Relaxed structures: Hg0.25Cd0.75S/Hg0.5Cd0.5S on InP(001)

Each layer is strained to the substrate's lattice, and an alloy is one quasirandom cell.

A superlattice of the two layers (Cd29Hg19S48), relaxed in r2SCAN:
96
Lattice="8.3226 0 0 0 8.3226 0 0 0 35.2261" pbc="T T T"
Cd 4.169 4.166 0.73
Cd 8.317 4.163 0.736
Cd 4.163 8.32 0.723
Hg 8.309 8.317 0.726
S 2.089 -0.001 2.185
S 6.221 0 2.209
S 2.082 4.162 2.174
S 6.243 4.161 2.197
Hg 2.082 2.084 3.67
Cd 6.244 2.084 3.656
Hg 2.082 6.239 3.671
Cd 6.244 6.238 3.654
S 4.18 2.081 5.139
S 8.307 2.081 5.137
S 4.181 6.241 5.137
S 8.306 6.242 5.135
Cd 4.165 0 6.59
Cd 8.321 0 6.59
Cd 4.166 4.161 6.59
Cd 8.32 4.161 6.59
S 2.082 4.181 8.035
S 2.082 8.307 8.038
S 6.242 4.162 8.052
S 6.243 8.321 8.052
Hg 2.085 2.083 9.506
Cd 6.239 2.079 9.501
Cd 2.084 6.244 9.518
Cd 6.238 6.242 9.509
S 4.179 2.08 10.983
S 8.308 2.094 10.972
S 4.163 6.242 10.972
S 8.32 6.224 10.961
Cd 4.171 4.164 12.432
Cd 8.316 4.163 12.442
Cd 4.164 8.318 12.429
Hg 8.31 8.318 12.436
S 2.091 0 13.892
S 2.085 4.159 13.875
S 6.241 4.16 13.902
S 6.221 8.32 13.918
Hg 2.088 2.085 15.377
Cd 6.24 2.083 15.361
Hg 2.088 6.236 15.371
Cd 6.239 6.235 15.361
S 4.182 2.082 16.85
S 8.308 2.094 16.834
S 4.18 6.241 16.848
S 8.31 6.221 16.83
Cd 4.162 0 18.297
Cd 4.167 4.162 18.304
Cd 8.319 4.158 18.31
Hg 8.312 8.317 18.296
S 2.083 4.159 19.748
S 2.089 0 19.76
S 6.242 4.18 19.767
S 6.224 8.311 19.781
Hg 2.083 2.082 21.243
Hg 6.237 2.087 21.242
Hg 2.088 6.238 21.243
Cd 6.241 6.242 21.247
S -0.001 2.082 22.724
S 4.159 2.089 22.737
S 4.177 6.226 22.722
S 8.314 6.243 22.708
Cd 4.16 4.162 24.197
Hg 8.316 4.168 24.206
Hg 4.165 8.314 24.2
Hg 8.321 8.319 24.202
S 2.094 4.18 25.668
S 6.221 4.162 25.68
S 2.082 8.313 25.685
S 6.243 8.32 25.696
Hg 2.089 2.091 27.148
Cd 6.241 2.085 27.134
Cd 2.084 6.241 27.15
Cd 6.237 6.236 27.142
S 4.183 2.083 28.623
S 8.308 2.096 28.607
S 4.162 6.244 28.607
S 8.32 6.22 28.592
Cd 4.168 4.168 30.07
Cd 8.32 4.163 30.081
Cd 4.162 8.321 30.066
Hg 8.313 8.315 30.066
S 2.085 4.162 31.518
S 6.241 4.183 31.533
S 2.089 8.322 31.531
S 6.224 8.31 31.547
Hg 2.083 2.084 33.012
Hg 6.235 2.089 33.006
Hg 2.089 6.238 33.017
Cd 6.241 6.243 33.016
S 4.16 2.083 34.507
S 8.32 2.095 34.49
S 4.18 6.242 34.497
S 8.311 6.224 34.481
